Relaxed structures: P3121 Te(10-10) on Pnnm RuAs2(101)

4 cells of Te(10-10) on 3 of RuAs2(101), with [0001] along [010]; the film is strained by +4.1% and +4.1% in the plane and −4.5% along its normal. The learned potential PET-MAD placed the film on the substrate, for up to three pairs of terminations. DFT then relaxed up to 6 Å on each side of the interface, with the rest of the substrate held and the rest of the film rigid, and the same atoms of each slab alone.

The strained slab of P3121 Te(10-10) alone (Te72), relaxed in r2SCAN+rVV10:
72
Lattice="6.1928 0 0 0 18.592 0 0 0 33.6" pbc="T T F"
Te 1.242 4.133 6.632
Te 1.242 8.781 6.632
Te 1.244 13.431 6.632
Te 1.242 18.079 6.632
Te 5.385 2.487 7.534
Te 5.385 7.136 7.534
Te 5.387 11.786 7.534
Te 5.386 16.433 7.534
Te 3.319 4.22 8.544
Te 3.319 8.868 8.544
Te 3.32 13.517 8.544
Te 3.319 18.165 8.544
Te 1.319 1.898 10.303
Te 1.319 6.546 10.303
Te 1.318 11.194 10.303
Te 1.319 15.842 10.303
Te 5.477 0.158 11.267
Te 5.477 4.806 11.267
Te 5.477 9.454 11.267
Te 5.477 14.102 11.267
Te 3.428 1.885 12.252
Te 3.428 6.533 12.252
Te 3.428 11.181 12.252
Te 3.428 15.829 12.252
Te 1.358 4.21 13.972
Te 1.358 8.858 13.972
Te 1.358 13.506 13.972
Te 1.358 18.154 13.972
Te 5.477 2.482 14.961
Te 5.477 7.13 14.961
Te 5.477 11.778 14.961
Te 5.477 16.426 14.961
Te 3.428 4.209 15.946
Te 3.428 8.857 15.946
Te 3.428 13.505 15.946
Te 3.428 18.153 15.946
Te 1.358 1.886 17.667
Te 1.358 6.534 17.667
Te 1.358 11.182 17.667
Te 1.358 15.83 17.667
Te 5.477 0.158 18.656
Te 5.477 4.806 18.656
Te 5.477 9.454 18.656
Te 5.477 14.102 18.656
Te 3.428 1.885 19.641
Te 3.428 6.533 19.641
Te 3.428 11.181 19.641
Te 3.428 15.829 19.641
Te 1.358 4.21 21.361
Te 1.358 8.858 21.361
Te 1.358 13.506 21.361
Te 1.358 18.154 21.361
Te 5.477 2.482 22.351
Te 5.477 7.13 22.351
Te 5.477 11.778 22.351
Te 5.477 16.426 22.351
Te 3.45 4.236 23.302
Te 3.45 8.884 23.302
Te 3.45 13.532 23.302
Te 3.45 18.18 23.302
Te 1.449 1.904 25.051
Te 1.449 6.552 25.051
Te 1.449 11.2 25.051
Te 1.449 15.848 25.051
Te 5.611 0.169 26.116
Te 5.611 4.817 26.116
Te 5.611 9.465 26.116
Te 5.611 14.113 26.116
Te 3.545 1.809 26.964
Te 3.545 6.457 26.964
Te 3.545 11.105 26.964
Te 3.545 15.753 26.964
